Relaxed surfaces of MgPd2SnGa2 (R3m)

Miller indices refer to the conventional cell with roughly a = 4.3 Å, c = 20.9 Å. A slab's termination, or an adsorbate's site, needn't be the most stable one. Unless it was free, the lattice is the bulk crystal's, which may come from another functional.

A (0001) slab (2 Ga, 1 Mg, 2 Pd and 1 Sn atoms), relaxed in RPBE with the first 3 atoms held:
6
Lattice="4.412 0 0 -2.206 3.8209 0 0 0 19.6485" pbc="T T F"
Sn 0 0 5.872
Pd 2.206 1.274 6.85
Mg 0 2.547 7.829
Ga 2.206 1.274 9.49
Pd 0 2.547 10.473
Ga 0 0 10.72

A (0001) slab with H added as an adsorbate (6 Ga, 1 H, 3 Mg, 6 Pd and 3 Sn atoms), relaxed in RPBE with the first 9 atoms held:
19
Lattice="0 7.6418 0 -6.618 3.8209 0 0 0 19.6485" pbc="T T F"
Sn 0 0 5.872
Sn -2.206 3.821 5.872
Sn -4.412 7.642 5.872
Pd -2.206 1.274 6.85
Pd -4.412 5.095 6.85
Pd 0 5.095 6.85
Mg -4.412 2.547 7.829
Mg 0 2.547 7.829
Mg -2.206 6.368 7.829
Ga -2.203 1.275 9.487
Ga -4.436 5.086 9.475
Ga -0.019 5.078 9.475
Pd -2.257 6.386 10.459
Pd -4.422 10.136 10.459
Pd -0.075 2.504 10.637
Ga -2.245 3.835 10.827
Ga -0.007 7.601 10.827
Ga -4.486 7.599 10.918
H -5.745 6.872 12.036

A (0001) slab with H added as an adsorbate (6 Ga, 1 H, 3 Mg, 6 Pd and 3 Sn atoms), relaxed in RPBE with the first 9 atoms held:
19
Lattice="0 7.6418 0 -6.618 3.8209 0 0 0 19.6485" pbc="T T F"
Ga 0 0 6.413
Ga -2.206 3.821 6.413
Ga -4.412 7.642 6.413
Pd -4.412 2.547 6.666
Pd 0 2.547 6.666
Pd -2.206 6.368 6.666
Ga -2.206 1.274 7.626
Ga -4.412 5.095 7.626
Ga 0 5.095 7.626
Mg -4.373 2.524 9.317
Mg -0.026 2.519 9.321
Mg -2.195 6.405 9.321
Pd -4.425 5.095 10.297
Pd -0.008 5.106 10.297
Pd -2.173 1.255 10.435
Sn -2.211 3.895 11.313
Sn -4.478 7.609 11.313
Sn -6.456 3.727 11.538
H -1.569 0.906 11.996

A (0001) slab with H added as an adsorbate (6 Ga, 1 H, 3 Mg, 6 Pd and 3 Sn atoms), relaxed in RPBE with the first 9 atoms held:
19
Lattice="0 7.6418 0 -6.618 3.8209 0 0 0 19.6485" pbc="T T F"
Ga 0 0 6.413
Ga -2.206 3.821 6.413
Ga -4.412 7.642 6.413
Pd -4.412 2.547 6.666
Pd 0 2.547 6.666
Pd -2.206 6.368 6.666
Ga -2.206 1.274 7.626
Ga -4.412 5.095 7.626
Ga 0 5.095 7.626
Mg 0 2.527 9.326
Mg -4.429 2.557 9.326
Mg -2.189 6.378 9.326
Pd -2.222 1.283 10.28
Pd -4.396 5.104 10.28
Pd 0 5.076 10.28
Sn -2.206 3.821 11.345
Sn -4.412 7.642 11.345
Sn 0 0 11.365
H 0 0 13.126

A (0001) slab with CO added as an adsorbate (1 C, 6 Ga, 3 Mg, 1 O, 6 Pd and 3 Sn atoms), relaxed in RPBE with the first 9 atoms held:
20
Lattice="0 7.6418 0 -6.618 3.8209 0 0 0 19.6485" pbc="T T F"
Sn 0 0 5.872
Sn -2.206 3.821 5.872
Sn -4.412 7.642 5.872
Pd -2.206 1.274 6.85
Pd -4.412 5.095 6.85
Pd 0 5.095 6.85
Mg -4.412 2.547 7.829
Mg 0 2.547 7.829
Mg -2.206 6.368 7.829
Ga -2.18 1.289 9.476
Ga -4.438 5.109 9.476
Ga 0 5.064 9.476
Pd -4.412 2.547 10.467
Pd -2.206 6.368 10.467
Ga -2.239 3.84 10.762
Ga 0 7.603 10.763
Ga -4.378 7.661 10.762
Pd 0 2.547 10.855
C -6.617 6.367 12.838
O -6.616 6.362 13.992

A (0001) slab with CO added as an adsorbate (1 C, 6 Ga, 3 Mg, 1 O, 6 Pd and 3 Sn atoms), relaxed in RPBE with the first 9 atoms held:
20
Lattice="0 7.6418 0 -6.618 3.8209 0 0 0 19.6485" pbc="T T F"
Ga 0 0 6.413
Ga -2.206 3.821 6.413
Ga -4.412 7.642 6.413
Pd -4.412 2.547 6.666
Pd 0 2.547 6.666
Pd -2.206 6.368 6.666
Ga -2.206 1.274 7.626
Ga -4.412 5.095 7.626
Ga 0 5.095 7.626
Mg -4.209 2.43 9.386
Mg -0.203 2.43 9.386
Mg -2.206 6.603 9.386
Pd -4.414 5.093 10.186
Pd 0 5.093 10.186
Pd -2.205 1.275 11.174
Sn -2.207 4.069 11.38
Sn -4.621 7.52 11.374
Sn -6.407 11.338 11.377
C -2.198 1.288 13.142
O -2.196 1.291 14.299

A (0001) slab (6 Ga, 3 Mg, 6 Pd and 3 Sn atoms), relaxed in RPBE with the first 9 atoms held:
18
Lattice="0 7.6418 0 -6.618 3.8209 0 0 0 19.6485" pbc="T T F"
Sn 0 0 5.872
Sn -2.206 3.821 5.872
Sn -4.412 7.642 5.872
Pd -2.206 1.274 6.85
Pd -4.412 5.095 6.85
Pd 0 5.095 6.85
Mg -4.412 2.547 7.829
Mg 0 2.547 7.829
Mg -2.206 6.368 7.829
Ga -2.206 1.274 9.501
Ga -4.412 5.094 9.501
Ga 0 5.095 9.501
Pd -4.412 2.547 10.499
Pd 0 2.547 10.497
Pd -2.206 6.368 10.499
Ga 0 0 10.83
Ga -2.206 3.821 10.83
Ga -4.412 7.642 10.83
